Relaxed crystal structures

LiPdAg4 (C2/m), relaxed in r2SCAN:
{"group": "C2/m", "cell": {"a": 8.97, "b": 4.049, "c": 5.667, "beta": 108.43}, "sites": [["Li", "2a", 0, 0, 0], ["Pd", "2c", 0, 0, 0.5], ["Ag", "4i", 0.3351, 0, 0.1673], ["Ag", "4i", 0.3344, 0, 0.6691]]}

PdPtAl4 (P4/mmm), relaxed in r2SCAN:
{"group": "P4/mmm", "cell": {"a": 4.177, "c": 5.896}, "sites": [["Pt", "1a", 0, 0, 0], ["Pd", "1d", 0.5, 0.5, 0.5], ["Al", "4i", 0, 0.5, 0.2493]]}

Sc4PdPt (Pmc21), relaxed in r2SCAN:
{"group": "Pmc2_1", "cell": {"a": 4.534, "b": 8.232, "c": 6.56}, "sites": [["Pt", "2a", 0, 0.844, 0.25], ["Sc", "2a", 0, 0.8315, 0.8389], ["Sc", "2a", 0, 0.4262, 0.971], ["Pd", "2b", 0.5, 0.6515, 0.7297], ["Sc", "2b", 0.5, 0.6751, 0.1355], ["Sc", "2b", 0.5, 0.0747, -0.0013]]}

Y4PdPt (Pmc21), relaxed in r2SCAN:
{"group": "Pmc2_1", "cell": {"a": 4.852, "b": 8.794, "c": 7.129}, "sites": [["Pt", "2a", 0, 0.8401, 0.25], ["Y", "2a", 0, 0.8368, 0.8459], ["Y", "2a", 0, 0.419, 0.9751], ["Pd", "2b", 0.5, 0.6556, 0.7318], ["Y", "2b", 0.5, 0.671, 0.1313], ["Y", "2b", 0.5, 0.0841, -0.0026]]}
